Orthorhombic ZnBiCl from first principles

ZnBiCl was modelled from ZnSbI (P21/m; itself a constructed crystal) by replacing Sb by Bi, then replacing I by Cl.

We optimised the atoms and lattice with plane-wave r2SCAN+D3(BJ) in our DFT code, keeping the symmetry. We then ran PBEsol (VASP) on the result. For comparison we relaxed it with the hybrid HSE06+D3(BJ) (our DFT code) and rVV10 (our DFT code).

Computing times, on virtual CPUs of a shared AMD EPYC server
Method | k-points | One run
r2SCAN+D3(BJ) (our DFT code) | 7×8×7 | 63 s on 1 CPU
rVV10 (our DFT code) | 7×8×7 | 44 s on 1 CPU
PBEsol (VASP) | 7×8×7 | not given
r2SCAN+D3(BJ)-ATM (our DFT code) | 7×8×7 | 37 s on 1 CPU
HSE06+D3(BJ) (our DFT code) | 7×8×7 | 41 s on 8 CPUs
One run is the wall time to compute the 6-atom cell from scratch, at fixed geometry with those k-points, plus any analysis of its bands, orbitals and charges, which differs between methods.

The cell's proportions changed by 25% as it relaxed. Spin-orbit coupling is left out of the properties listed below, though the crystal holds Bi. HSE06+D3(BJ) (our DFT code): In tests on layered crystals, this functional made a layer's own lattice about 1% too small, and put the layers about 3% too close. The density of states is a broadened average over interpolated bands, and can be 20% or more from the value at the Fermi level itself.

The crystal is orthorhombic, Cmcm (No. 63), with a = 4.860 Å, b = 16.765 Å, c = 4.122 Å. Its sites are Zn 4c (0, 0.1328, 3/4); Bi 4c (0, 0.4376, 1/4); Cl 4c (0, 0.2044, 1/4).

At 0 K, r2SCAN+D3(BJ) finds no imaginary vibration at the zone centre, though rVV10 finds almost no stiffness against one strain.

Property | r2SCAN+D3(BJ) | HSE06+D3(BJ) | rVV10 | PBEsol
Band gap (eV) | 0.14 | 0.54 | 0.00 | 0.00
Formation energy (eV/atom) | −0.572 | −0.522 | −0.537 | n/a
Volume per atom (Å³) | 27.99 | 27.25 | 29.39 | n/a
Bulk modulus (GPa) | n/a | 33 | n/a | n/a
Density of states at E_F (states/eV per atom) | n/a | n/a | 0.04 | 0.03
Shear modulus (GPa) | n/a | 16 | n/a | n/a
Highest phonon at Γ (cm⁻¹) | 224 | 236 | 202 | n/a